Relaxed structures from a DFT study of S on As's site at the antiphase boundary on (110) in InAs (F-43m)

They can include metastable forms and reference structures, such as a clean host or a free molecule. Learned potentials proposed many of the starting structures, and made any amorphous part.

A guest at one site (As63In64S, charge +1), relaxed in r2SCAN:
128
Lattice="8.6396 -6.1091 0 8.6396 6.1091 0 0 0 34.6394" pbc="T T T"
As 4.321 -1.237 1.001
As 8.638 -1.243 1.002
As 12.963 -1.243 1.002
As 8.639 4.873 1.001
In 6.476 -2.768 1.059
In 10.8 -2.76 1.059
In 6.485 3.341 1.059
In 10.8 3.347 1.065
In 8.616 -5.814 3.137
In 4.345 0.295 3.137
In 8.652 0.285 3.142
In 12.948 0.285 3.142
As 6.461 -4.287 3.242
As 10.8 -4.319 3.228
As 6.499 1.823 3.242
As 10.8 1.822 3.242
In 10.8 -2.708 5.303
As 4.303 -1.188 5.319
As 8.632 -1.223 5.325
As 12.968 -1.223 5.325
As 8.658 4.921 5.319
In 6.461 -2.728 5.384
In 6.5 3.382 5.384
In 10.8 3.374 5.388
As 6.493 -4.36 7.525
As 6.468 1.749 7.525
As 10.8 1.737 7.527
In 8.622 -5.977 7.602
S 10.8 -4.331 7.565
In 4.339 0.132 7.602
In 8.637 0.159 7.579
In 12.963 0.159 7.579
In 8.62 -1.667 9.647
In 12.98 -1.667 9.647
As 10.8 -3.277 9.667
As 6.459 -3.235 9.704
In 4.283 -1.669 9.713
As 10.8 2.837 9.719
As 6.501 2.874 9.704
In 8.677 4.44 9.713
In 6.504 1.219 11.847
In 15.096 1.219 11.847
As 8.65 -0.327 11.921
As 12.95 -0.327 11.921
In 2.161 1.181 11.858
In 10.8 1.2 11.869
As 4.338 -0.297 11.95
As 8.623 5.812 11.95
As 6.475 -3.352 14.003
As 10.8 -3.34 13.981
As 6.485 2.758 14.002
As 10.8 2.766 14.003
In 4.323 -1.824 14.111
In 8.633 -1.826 14.096
In 12.966 -1.826 14.096
In 8.638 4.285 14.111
As 4.32 -0.288 16.243
As 8.641 -0.294 16.235
As 12.959 -0.294 16.235
In 2.16 1.236 16.163
In 6.482 1.232 16.178
In 10.8 1.234 16.175
In 15.118 1.232 16.178
As 8.641 5.821 16.243
As 6.479 -3.345 18.329
As 10.8 -3.345 18.321
As 6.481 2.765 18.329
As 10.8 2.762 18.33
In 4.319 -1.821 18.41
In 8.64 -1.822 18.406
In 12.96 -1.822 18.406
In 8.642 4.288 18.41
In 2.16 1.232 20.477
In 6.481 1.231 20.482
In 10.8 1.23 20.483
In 15.119 1.231 20.482
As 4.32 -0.291 20.566
As 8.64 -0.293 20.564
As 12.96 -0.293 20.564
As 8.64 5.818 20.566
As 6.48 -3.364 22.635
As 10.8 -3.364 22.633
As 6.481 2.745 22.635
As 10.8 2.745 22.636
In 4.32 -1.848 22.723
In 8.64 -1.849 22.722
In 12.96 -1.849 22.722
In 8.641 4.261 22.723
As 4.32 -0.198 24.852
As 8.64 -0.199 24.851
As 12.96 -0.199 24.851
In 2.16 1.377 24.896
In 6.481 1.377 24.898
In 10.8 1.377 24.899
In 15.119 1.377 24.898
As 8.64 5.911 24.852
In 6.48 -2.909 26.976
In 10.8 -2.909 26.977
As 4.32 -1.333 27.026
As 8.64 -1.334 27.026
As 12.96 -1.334 27.026
In 6.481 3.2 26.976
In 10.8 3.2 26.977
As 8.64 4.776 27.026
In 8.64 -5.792 29.153
As 6.48 -4.276 29.241
As 10.8 -4.276 29.242
In 4.32 0.317 29.153
In 8.64 0.317 29.153
In 12.96 0.317 29.153
As 6.48 1.833 29.241
As 10.8 1.832 29.242
As 4.32 -1.239 31.313
As 8.64 -1.239 31.314
As 12.96 -1.239 31.314
As 8.641 4.87 31.312
In 6.48 -2.762 31.393
In 10.8 -2.762 31.395
In 6.481 3.347 31.393
In 10.8 3.346 31.394
In 8.639 -5.819 33.468
As 6.479 -4.296 33.547
In 4.322 0.29 33.468
In 8.642 0.29 33.47
In 12.958 0.29 33.47
As 6.482 1.813 33.547
As 10.8 -4.296 33.551
As 10.8 1.816 33.552

A guest at one site (As63In64S, charge +1), relaxed in r2SCAN:
128
Lattice="8.6396 -6.1091 0 8.6396 6.1091 0 0 0 34.6394" pbc="T T T"
As 4.301 -1.236 1.008
As 8.64 -1.249 1.03
As 12.979 -1.236 1.008
As 8.64 4.872 1.003
In 6.464 -2.755 1.058
In 10.816 -2.756 1.058
In 6.493 3.332 1.069
In 10.787 3.332 1.069
In 8.64 -5.827 3.148
In 4.308 0.301 3.144
In 8.641 0.313 3.137
In 12.973 0.302 3.143
As 6.501 -4.272 3.237
As 10.78 -4.273 3.237
As 6.476 1.811 3.264
As 10.805 1.811 3.265
As 4.331 -1.188 5.317
S 8.64 -1.236 5.292
As 12.95 -1.188 5.317
As 8.64 4.902 5.317
In 6.445 -2.753 5.396
In 10.836 -2.753 5.396
In 6.476 3.385 5.4
In 10.805 3.386 5.4
As 6.505 -4.363 7.534
As 10.777 -4.363 7.534
As 6.476 1.717 7.504
As 10.805 1.718 7.503
In 8.641 -5.973 7.595
In 8.641 0.127 7.595
In 4.304 0.161 7.594
In 12.977 0.161 7.593
As 6.462 -3.244 9.714
As 10.819 -3.244 9.715
In 4.292 -1.672 9.67
In 8.64 -1.714 9.677
In 12.988 -1.671 9.67
As 6.495 2.835 9.694
As 10.786 2.835 9.694
In 8.64 4.429 9.677
As 4.315 -0.313 11.928
As 8.64 -0.304 11.905
As 12.966 -0.313 11.928
In 2.161 1.209 11.861
In 6.474 1.205 11.85
In 10.806 1.204 11.851
In 15.12 1.21 11.861
As 8.64 5.803 11.927
As 6.48 -3.341 14
As 10.8 -3.341 14
As 6.481 2.762 13.995
As 10.799 2.762 13.994
In 4.318 -1.823 14.096
In 8.64 -1.818 14.079
In 12.963 -1.823 14.096
In 8.64 4.287 14.093
As 4.319 -0.288 16.235
As 8.64 -0.29 16.225
As 12.961 -0.288 16.234
In 2.159 1.237 16.172
In 6.481 1.235 16.169
In 10.8 1.236 16.169
In 15.122 1.237 16.172
As 8.64 5.819 16.234
As 6.48 -3.342 18.326
As 10.8 -3.342 18.326
As 6.48 2.765 18.325
As 10.8 2.765 18.325
In 4.32 -1.818 18.402
In 8.64 -1.818 18.396
In 12.961 -1.818 18.402
In 8.64 4.29 18.402
In 2.16 1.234 20.478
In 6.48 1.233 20.478
In 10.8 1.233 20.478
In 15.12 1.234 20.478
As 4.32 -0.289 20.563
As 8.64 -0.29 20.559
As 12.961 -0.289 20.562
As 8.64 5.819 20.563
As 6.48 -3.361 22.634
As 10.8 -3.361 22.634
As 6.481 2.747 22.634
As 10.8 2.747 22.634
In 4.32 -1.846 22.718
In 8.64 -1.845 22.718
In 12.961 -1.846 22.718
In 8.64 4.263 22.719
As 4.32 -0.197 24.852
As 8.64 -0.196 24.854
As 12.96 -0.197 24.852
In 2.16 1.379 24.895
In 6.48 1.378 24.896
In 10.801 1.378 24.896
In 15.12 1.379 24.895
As 8.64 5.912 24.852
In 6.48 -2.907 26.974
In 10.8 -2.907 26.974
As 4.32 -1.331 27.027
As 8.64 -1.332 27.03
As 12.96 -1.331 27.027
In 6.48 3.201 26.976
In 10.8 3.201 26.976
As 8.64 4.777 27.027
In 8.64 -5.791 29.152
As 6.481 -4.273 29.243
As 10.799 -4.273 29.243
In 4.319 0.32 29.152
In 8.64 0.318 29.16
In 12.961 0.32 29.152
As 6.48 1.834 29.244
As 10.8 1.834 29.244
As 4.318 -1.238 31.314
As 8.64 -1.234 31.33
As 12.963 -1.238 31.314
As 8.64 4.873 31.317
In 6.48 -2.758 31.393
In 10.8 -2.758 31.393
In 6.482 3.346 31.396
In 10.798 3.346 31.396
In 8.64 -5.815 33.47
In 4.314 0.287 33.469
In 8.64 0.294 33.488
In 12.967 0.287 33.469
As 6.481 -4.289 33.551
As 10.8 -4.289 33.551
As 6.477 1.81 33.555
As 10.804 1.81 33.555

A guest at one site (As63In64S, charge +1), relaxed in r2SCAN:
128
Lattice="8.6396 -6.1091 0 8.6396 6.1091 0 0 0 34.6394" pbc="T T T"
In 10.801 -2.751 1.035
As 4.298 -1.217 0.999
As 8.635 -1.249 1.023
As 12.967 -1.249 1.023
As 8.663 4.893 0.999
In 6.462 -2.758 1.068
In 10.801 3.332 1.071
In 6.5 3.351 1.069
In 8.614 -5.828 3.154
As 6.487 -4.268 3.246
S 10.801 -4.285 3.229
In 4.348 0.282 3.154
In 8.638 0.296 3.157
In 12.963 0.296 3.157
As 6.474 1.841 3.246
As 10.8 1.822 3.245
As 4.296 -1.191 5.323
As 8.64 -1.232 5.299
As 12.961 -1.232 5.299
As 8.666 4.918 5.323
In 6.463 -2.722 5.409
In 10.801 -2.73 5.436
In 6.499 3.387 5.409
In 10.801 3.363 5.408
As 6.462 -4.378 7.524
As 10.8 -4.419 7.524
As 6.499 1.731 7.524
As 10.8 1.724 7.53
In 8.615 -5.96 7.608
In 4.345 0.149 7.608
In 8.651 0.133 7.59
In 12.95 0.133 7.59
As 6.475 -3.26 9.709
As 10.8 -3.251 9.688
In 4.323 -1.679 9.684
In 8.633 -1.682 9.673
In 12.968 -1.682 9.673
As 6.486 2.849 9.708
As 10.8 2.858 9.706
In 8.638 4.43 9.684
In 2.161 1.213 11.844
As 4.319 -0.304 11.931
As 8.643 -0.311 11.926
As 12.958 -0.311 11.926
In 6.484 1.205 11.855
In 10.8 1.21 11.851
In 15.117 1.206 11.855
As 8.641 5.805 11.931
As 6.479 -3.342 13.998
As 10.8 -3.343 13.994
As 6.482 2.767 13.998
As 10.8 2.764 13.999
In 4.319 -1.82 14.094
In 8.641 -1.821 14.092
In 12.96 -1.821 14.092
In 8.642 4.289 14.094
As 4.321 -0.287 16.235
As 8.64 -0.288 16.234
As 12.96 -0.288 16.234
In 2.161 1.237 16.166
In 6.481 1.238 16.168
In 10.8 1.236 16.169
In 15.119 1.238 16.168
As 8.64 5.822 16.235
As 6.48 -3.342 18.326
As 10.8 -3.342 18.325
As 6.481 2.767 18.326
As 10.8 2.767 18.326
In 4.32 -1.817 18.4
In 8.64 -1.818 18.4
In 12.96 -1.818 18.4
In 8.64 4.292 18.4
In 2.16 1.235 20.476
In 6.481 1.234 20.475
In 10.8 1.234 20.475
In 15.12 1.234 20.475
As 4.32 -0.288 20.562
As 8.64 -0.289 20.562
As 12.96 -0.289 20.562
As 8.64 5.821 20.562
As 6.48 -3.361 22.633
As 10.8 -3.361 22.635
As 6.481 2.748 22.633
As 10.8 2.747 22.633
In 4.32 -1.846 22.715
In 8.64 -1.846 22.716
In 12.96 -1.846 22.716
In 8.64 4.263 22.715
As 4.32 -0.197 24.851
As 8.64 -0.198 24.852
As 12.96 -0.198 24.852
In 2.16 1.378 24.894
In 6.481 1.378 24.892
In 10.8 1.377 24.892
In 15.119 1.378 24.892
As 8.64 5.912 24.85
In 6.479 -2.908 26.97
In 10.8 -2.91 26.977
As 4.32 -1.332 27.025
As 8.64 -1.333 27.027
As 12.96 -1.333 27.027
In 6.481 3.201 26.97
In 10.8 3.2 26.971
As 8.641 4.777 27.025
In 8.639 -5.789 29.146
In 4.321 0.32 29.146
As 6.478 -4.275 29.24
In 8.642 0.317 29.15
In 12.958 0.317 29.15
As 6.482 1.834 29.24
As 10.8 1.836 29.244
As 10.8 -4.275 29.251
As 4.321 -1.233 31.312
As 8.637 -1.242 31.316
As 12.964 -1.242 31.316
As 8.64 4.876 31.312
In 6.474 -2.766 31.391
In 10.8 -2.758 31.4
In 6.486 3.343 31.391
In 10.8 3.35 31.393
In 8.622 -5.811 33.46
In 4.339 0.298 33.46
In 8.653 0.277 33.473
In 12.947 0.277 33.473
As 6.46 -4.29 33.557
As 10.8 -4.31 33.561
As 6.501 1.819 33.558
As 10.8 1.816 33.551

A guest at one site (As63In64S, charge +1), relaxed in r2SCAN:
128
Lattice="8.6396 -6.1091 0 8.6396 6.1091 0 0 0 34.6394" pbc="T T T"
As 4.333 -1.215 1.004
S 8.643 -1.239 1.011
As 12.953 -1.215 1.004
As 8.643 4.875 1.003
In 6.453 -2.782 1.075
In 10.833 -2.782 1.076
In 6.478 3.35 1.078
In 10.807 3.35 1.078
In 8.643 -5.829 3.161
As 6.505 -4.27 3.249
As 10.78 -4.27 3.248
In 4.306 0.301 3.164
In 8.643 0.302 3.189
In 12.979 0.301 3.164
As 6.478 1.809 3.226
As 10.807 1.809 3.226
As 4.3 -1.214 5.312
As 8.642 -1.242 5.301
As 12.983 -1.214 5.312
As 8.642 4.894 5.32
In 6.46 -2.729 5.421
In 10.823 -2.729 5.421
In 6.496 3.361 5.409
In 10.788 3.361 5.409
As 6.48 -4.383 7.535
As 10.802 -4.383 7.535
As 6.478 1.716 7.529
As 10.804 1.716 7.529
In 8.641 -5.96 7.595
In 4.315 0.141 7.594
In 8.641 0.144 7.576
In 12.967 0.141 7.594
As 6.479 -3.25 9.71
As 10.801 -3.25 9.71
In 4.317 -1.679 9.675
In 8.64 -1.679 9.663
In 12.963 -1.679 9.675
As 6.482 2.853 9.704
As 10.798 2.853 9.704
In 8.64 4.431 9.673
In 6.479 1.21 11.849
In 10.799 1.21 11.849
As 4.318 -0.305 11.927
As 8.639 -0.306 11.918
As 12.96 -0.306 11.927
In 2.158 1.21 11.852
In 15.12 1.21 11.852
As 8.639 5.802 11.927
As 6.479 -3.341 13.998
As 10.798 -3.341 13.998
As 6.478 2.767 13.997
As 10.798 2.767 13.997
In 4.318 -1.819 14.089
In 8.638 -1.818 14.084
In 12.959 -1.819 14.089
In 8.638 4.289 14.09
As 4.317 -0.286 16.234
As 8.638 -0.287 16.231
As 12.958 -0.286 16.234
In 2.158 1.239 16.165
In 6.478 1.238 16.165
In 10.798 1.238 16.165
In 15.118 1.239 16.165
As 8.638 5.823 16.234
As 6.478 -3.34 18.325
As 10.798 -3.34 18.325
As 6.478 2.768 18.325
As 10.797 2.768 18.325
In 4.317 -1.816 18.396
In 8.638 -1.816 18.395
In 12.958 -1.816 18.396
In 8.638 4.293 18.396
In 2.158 1.236 20.472
In 6.478 1.235 20.472
In 10.798 1.235 20.472
In 15.118 1.236 20.472
As 4.318 -0.287 20.561
As 8.638 -0.288 20.562
As 12.958 -0.287 20.561
As 8.638 5.822 20.561
As 6.479 -3.359 22.632
As 10.798 -3.359 22.632
As 6.479 2.748 22.633
As 10.798 2.748 22.633
In 4.318 -1.845 22.711
In 8.639 -1.843 22.715
In 12.959 -1.845 22.711
In 8.639 4.264 22.711
As 4.319 -0.197 24.85
As 8.639 -0.197 24.859
As 12.96 -0.197 24.85
In 2.159 1.378 24.886
In 6.479 1.377 24.889
In 10.799 1.377 24.889
In 15.12 1.378 24.886
As 8.639 5.911 24.851
In 6.479 -2.908 26.964
In 10.801 -2.908 26.964
As 4.318 -1.332 27.025
As 8.64 -1.334 27.035
As 12.962 -1.332 27.025
In 6.482 3.199 26.969
In 10.798 3.199 26.969
As 8.64 4.779 27.028
In 8.641 -5.786 29.147
In 4.315 0.316 29.145
In 12.968 0.316 29.145
As 6.481 -4.268 29.24
As 10.801 -4.268 29.24
In 8.641 0.32 29.159
As 6.478 1.829 29.242
As 10.804 1.829 29.242
As 4.3 -1.233 31.318
As 8.642 -1.248 31.337
As 12.983 -1.233 31.319
As 8.642 4.872 31.311
In 6.464 -2.75 31.383
In 10.819 -2.751 31.383
In 6.495 3.332 31.395
In 10.788 3.332 31.394
In 8.643 -5.832 33.472
As 6.506 -4.272 33.545
As 10.78 -4.272 33.546
In 4.306 0.298 33.471
In 8.643 0.307 33.46
In 12.979 0.298 33.471
As 6.478 1.805 33.573
As 10.808 1.806 33.573
